Relaxed point defects in Na7Nb5Bi2O21 (R-3)

Each is one defect in a periodic cell, named by the atoms that it adds and removes. Nearby atoms may have rearranged, and its site needn't be the most stable one. Unless it was free, the lattice is the bulk crystal's, which may come from another functional.

One interstitial Cu atom (Bi12CuNa42Nb30O126, net moment 1 μB), relaxed in r2SCAN with the lattice free:
211
Lattice="-8.1239 -4.6798 0.0068 -0.0094 -9.3433 0.0118 -0.0072 -3.1609 36.797" pbc="T T T"
Nb -2.722 -10.911 0.306
Nb -5.423 -6.242 0.301
Nb -0.011 -6.237 0.3
O -7.028 -12.209 1.141
O -4.397 -11.216 1.14
O -7.561 -9.313 1.139
O -2.148 -9.308 1.138
O -4.317 -7.535 1.135
O -7.099 -6.547 1.134
O -1.686 -6.542 1.134
O -4.85 -4.639 1.132
O -1.606 -2.86 1.128
Na -5.428 -9.352 2.178
Na -0.015 -9.347 2.177
Na -2.717 -4.677 2.171
Na -5.431 -12.469 2.978
Na -2.719 -7.794 2.971
Na -0.008 -3.12 2.965
O -6.459 -10.606 4.048
O -3.829 -9.608 4.047
O -6.002 -7.839 4.045
O -0.589 -7.834 4.043
O -3.748 -5.932 4.043
O -6.531 -4.94 4.042
O -1.118 -4.934 4.041
O -3.291 -3.165 4.037
O -1.036 -1.258 4.036
Nb -2.724 -10.904 4.871
Nb -5.425 -6.235 4.868
Nb -0.012 -6.229 4.866
Nb -5.432 -9.351 5.449
Nb -0.02 -9.346 5.448
Nb -2.721 -4.677 5.443
O -7.57 -12.422 6.286
O -4.326 -10.644 6.282
O -7.108 -9.656 6.282
O -1.695 -9.651 6.281
O -4.859 -7.748 6.282
O -7.028 -5.974 6.278
O -1.615 -5.969 6.276
O -4.397 -4.982 6.277
O -2.147 -3.073 6.274
Na -5.437 -12.46 7.326
Na -2.725 -7.787 7.32
Na -0.015 -3.112 7.314
Na -2.728 -10.903 8.117
Na -5.43 -6.234 8.117
Na -0.017 -6.228 8.113
O -6.468 -13.712 9.198
O -6.013 -10.949 9.188
O -3.757 -9.044 9.192
O -6.542 -8.05 9.192
O -1.127 -8.041 9.186
O -3.298 -6.275 9.187
O -1.044 -4.367 9.18
O -3.826 -3.372 9.186
O -0.591 -1.598 9.181
Nb -5.435 -9.348 10.013
Nb -0.025 -9.336 10.012
Nb -2.719 -4.667 10.006
Nb -5.445 -12.466 10.598
Nb -2.734 -7.78 10.593
Nb -0.013 -3.112 10.586
O -7.121 -12.761 11.432
O -4.87 -10.856 11.423
O -7.039 -9.089 11.427
O -1.624 -9.077 11.418
O -4.409 -8.082 11.422
O -7.562 -6.189 11.421
O -2.15 -6.181 11.424
O -4.332 -4.415 11.417
O -1.695 -3.418 11.412
Na -2.736 -10.896 12.381
Na -5.439 -6.226 12.501
Na -0.022 -6.219 12.492
Na -2.712 -4.681 13.246
Na -5.457 -9.344 13.254
Na -0.024 -9.324 13.252
O -3.718 -12.242 14.316
O -1.076 -11.072 14.325
O -3.409 -9.369 14.31
O -6.16 -14.111 14.442
O -6.53 -11.032 14.42
O -6.361 -7.582 14.448
O -0.955 -7.543 14.405
O -3.81 -6.345 14.425
O -0.721 -4.74 14.43
Bi -5.452 -12.461 15.46
Bi -2.721 -7.764 15.457
Bi -0.017 -3.101 15.479
Bi -2.741 -10.889 15.581
Bi -5.428 -6.233 15.799
Bi -0.026 -6.22 15.785
O -4.479 -11.061 16.736
O -1.989 -9.299 16.724
O -7.048 -12.297 16.846
O -4.34 -7.67 16.836
O -1.79 -6.454 16.839
O -4.722 -4.574 16.821
O -1.712 -2.918 16.773
O -7.493 -9.254 16.859
O -7.198 -6.458 16.851
Na -8.024 -13.992 18.021
Na -5.545 -9.324 17.959
Na -2.709 -4.724 18.047
Na -5.556 -12.553 18.871
Na -7.842 -7.857 18.912
Na -2.721 -7.601 18.911
Bi -2.718 -10.798 18.99
O -3.449 -12.537 19.813
O -0.82 -10.756 19.785
O -0.651 -7.887 19.837
O -6.469 -14.264 19.93
O -6.312 -10.624 19.872
O -5.807 -7.924 19.911
O -1.054 -4.74 19.89
O -3.574 -5.895 19.983
O -3.421 -9.454 20.47
Bi -0.009 -6.218 20.928
Bi -5.297 -6.243 21.054
Bi -8.118 -14.085 21.266
Bi -2.657 -4.464 21.334
Bi -5.383 -9.407 21.399
Cu -2.796 -10.659 21.964
O -7.381 -12.366 22.233
O -7.253 -9.5 22.277
O -6.972 -6.142 22.314
O -1.626 -6.033 22.282
O -4.691 -7.735 22.443
O -4.422 -4.86 22.376
O -2.056 -12.292 22.549
O -4.562 -10.879 22.514
O -1.466 -9.548 22.608
Na -2.625 -7.761 23.492
Na -8.118 -7.744 23.512
Na -5.502 -12.574 23.563
Na -8.106 -10.906 24.22
Na -5.389 -6.308 24.301
Na -2.71 -11.024 24.571
O -6.438 -13.796 25.413
O -3.835 -12.805 25.433
O -6.016 -11.015 25.418
O -0.573 -11.005 25.425
O -3.737 -9.111 25.406
O -6.523 -8.111 25.393
O -1.083 -8.078 25.411
O -3.278 -6.346 25.392
O -1.033 -4.432 25.397
Nb -8.12 -14.066 26.233
Nb -5.428 -9.412 26.22
Nb -2.695 -4.752 26.231
Nb -5.413 -12.536 26.824
Nb -2.72 -7.858 26.797
Nb -8.12 -7.848 26.809
O -7.1 -12.841 27.647
O -4.835 -10.928 27.638
O -7.011 -9.15 27.633
O -1.615 -9.151 27.627
O -4.392 -8.155 27.634
O -2.146 -6.25 27.637
O -1.672 -3.48 27.634
O -7.553 -15.599 27.659
O -4.317 -13.825 27.667
Na -8.13 -10.968 28.675
Na -2.712 -10.964 28.693
Na -5.417 -6.298 28.682
Na -8.13 -14.088 29.482
Na -5.417 -9.411 29.472
Na -2.71 -4.737 29.476
O -1.036 -7.544 30.545
O -3.819 -6.552 30.549
O -0.577 -4.777 30.541
O -6.001 -14.126 30.559
O -3.745 -12.219 30.557
O -6.529 -11.227 30.551
O -1.116 -11.22 30.555
O -3.289 -9.452 30.551
O -6.447 -7.551 30.55
Nb -5.424 -12.521 31.379
Nb -8.125 -7.853 31.373
Nb -2.713 -7.848 31.373
Nb -8.133 -10.969 31.952
Nb -2.72 -10.964 31.957
Nb -5.421 -6.295 31.951
O -7.106 -15.943 32.796
O -4.857 -14.034 32.794
O -7.026 -12.26 32.788
O -1.614 -12.257 32.79
O -4.396 -11.268 32.79
O -7.559 -9.366 32.786
O -2.146 -9.36 32.787
O -4.315 -7.587 32.785
O -1.684 -6.594 32.781
Na -5.427 -9.404 33.826
Na -0.013 -9.398 33.825
Na -2.714 -4.731 33.82
Na -5.428 -12.52 34.627
Na -2.717 -7.846 34.62
Na -0.007 -3.172 34.614
O -6.538 -14.335 35.702
O -3.298 -12.56 35.698
O -6.457 -10.658 35.697
O -1.044 -10.653 35.696
O -3.827 -9.661 35.696
O -6 -7.891 35.693
O -0.587 -7.886 35.692
O -3.746 -5.984 35.691
O -1.116 -4.986 35.69
Nb -2.722 -10.956 36.521
Nb -5.423 -6.287 36.515
Nb -0.011 -6.281 36.515
